Relaxed surfaces of WO6Na6 (R-3)

Miller indices refer to the conventional cell with roughly a = 8.6 Å, c = 7.9 Å. A slab's termination, or an adsorbate's site, needn't be the most stable one. Unless it was free, the lattice is the bulk crystal's, which may come from another functional.

A (21-34) slab (42 Na, 42 O and 7 W atoms), relaxed in r2SCAN:
91
Lattice="5.6671 0 0 -2.4741 18.8971 0 0 0 27.1526" pbc="T T F"
Na 3.986 3.043 7.236
O 2.03 1.971 7.437
O 0.236 4.068 7.544
Na 1.597 5.727 7.524
Na 3.301 0.689 8.581
W 1.129 2.917 8.732
O 5.27 1.729 8.775
O 2.679 4.187 8.826
Na 4.771 5.413 8.986
O 0.807 7.209 9.025
Na 2.764 8.332 9.008
O -0.966 9.357 9.129
Na 0.368 11.032 9.088
O 2.039 1.734 10.167
Na 3.989 2.849 10.309
O 0.341 3.956 10.286
Na 1.881 5.682 10.355
O 4.078 7.028 10.374
W -0.073 8.246 10.389
O 1.457 9.507 10.411
Na 0.263 0.457 10.468
Na 3.551 10.735 10.549
O -0.404 12.526 10.591
Na 1.559 13.649 10.578
O 3.499 14.685 10.697
Na -0.785 16.312 10.687
O 0.788 7.16 11.79
O -0.91 9.294 11.846
Na 4.867 5.549 11.944
Na 2.824 8.037 11.947
Na 0.672 11.008 11.934
O 2.864 12.349 11.938
Na 2.791 0.287 12.04
W -1.286 13.556 11.962
O 0.262 14.815 11.991
Na 0.802 2.737 12.064
Na 2.342 16.052 12.135
O -1.638 17.889 12.091
O 4.836 1.176 12.29
O -0.43 12.474 13.351
O 3.549 14.611 13.407
Na 3.642 10.869 13.524
Na 1.613 13.34 13.536
Na -0.535 16.346 13.459
O 1.654 17.721 13.48
W 0 0 13.576
Na 1.58 5.557 13.617
Na -0.449 8.028 13.628
O 1.539 1.176 13.672
Na 3.728 2.551 13.693
O -0.356 4.286 13.746
O 3.623 6.423 13.801
O -1.643 17.721 14.862
Na 0.851 2.845 15.017
O 4.831 1.008 15.062
Na 2.391 16.16 15.088
Na 0.402 18.61 15.113
O 2.931 4.082 15.162
W 4.479 5.341 15.19
O 0.329 6.548 15.214
Na 2.521 7.889 15.218
Na 0.369 10.86 15.206
Na -1.674 13.348 15.209
O 4.103 9.603 15.307
O 2.405 11.737 15.363
Na 3.978 2.585 16.466
O -0.306 4.212 16.455
Na 1.634 5.248 16.575
O 3.597 6.371 16.562
Na -0.358 8.162 16.604
O 1.736 9.39 16.742
Na 2.93 18.44 16.685
W 3.266 10.651 16.764
O -0.885 11.869 16.779
Na 1.312 13.215 16.798
Na -0.796 16.048 16.843
O 2.852 14.941 16.866
O 1.154 17.163 16.985
O 4.159 9.54 18.023
Na 2.825 7.865 18.064
Na 0.429 10.565 18.145
O 2.386 11.688 18.127
Na -1.578 13.484 18.166
O 0.513 14.71 18.326
W 2.064 15.98 18.421
O -2.077 17.169 18.377
Na -0.108 18.208 18.572
Na 1.596 13.17 19.628
O 2.957 14.829 19.608
O 1.163 16.926 19.715
Na -0.793 15.854 19.917

A (2-1-13) slab (30 Na, 30 O and 5 W atoms), relaxed in r2SCAN:
65
Lattice="5.6671 0 0 1.2371 13.6781 0 0 0 26.8936" pbc="T T F"
O 0.806 0.047 7.375
Na 3.285 11.979 7.552
Na 2.774 1.013 7.828
O 5.275 12.757 8.321
O 4.688 1.705 8.675
Na 5.942 10.692 8.876
W 5.566 0.051 8.972
O 0.851 8.68 9.539
O 2.019 11.981 9.47
Na 0.442 3.008 9.593
Na 2.148 6.995 9.71
O 1.478 1.043 9.791
Na 2.777 9.776 10.145
Na 4.007 12.752 10.221
O 4.1 7.684 10.521
Na 3.543 1.963 10.612
O 4.819 10.321 10.849
O 4.773 0.05 10.854
Na 4.714 5.633 11.156
W 5.642 8.615 11.224
O 0.845 6.843 11.592
Na 6.473 11.685 11.568
O 5.266 3.51 11.658
Na 0.66 1.442 11.853
O 1.527 9.509 12.038
Na 1.566 4.577 12.355
Na 2.814 7.621 12.426
O 2.892 2.579 12.695
Na 3.712 10.582 12.844
Na 3.641 0.384 13.032
O 4.825 8.6 13.012
O 3.606 5.197 13.064
W 4.43 3.485 13.447
O 5.254 1.773 13.83
Na 5.219 6.585 13.862
O 5.273 12.048 13.882
Na 6.385 10.066 14.05
O 5.968 4.391 14.199
Na 1.627 2.393 14.539
Na 1.616 13.027 14.468
O 2.903 11.139 14.855
Na 2.533 5.528 15.04
O 3.594 3.459 15.236
O 2.348 0.127 15.302
Na 3.624 8.963 15.326
Na 4.146 1.337 15.738
W 4.455 12.033 15.669
O 4.087 6.92 16.039
O 5.278 10.327 16.045
Na 5.317 5.006 16.282
O 5.997 12.964 16.373
Na 6.09 7.896 16.673
Na 1.653 10.872 16.749
O 1.715 5.927 17.103
Na 2.282 13.653 17.183
Na 2.751 3.962 17.301
O 2.411 8.667 17.424
O 3.579 11.968 17.354
W 3.294 6.919 17.921
Na 4.155 9.956 18.018
O 4.172 5.265 18.219
O 4.822 7.891 18.572
Na 6.086 5.957 19.065
Na 1.145 8.669 19.341
O 2.387 6.923 19.518
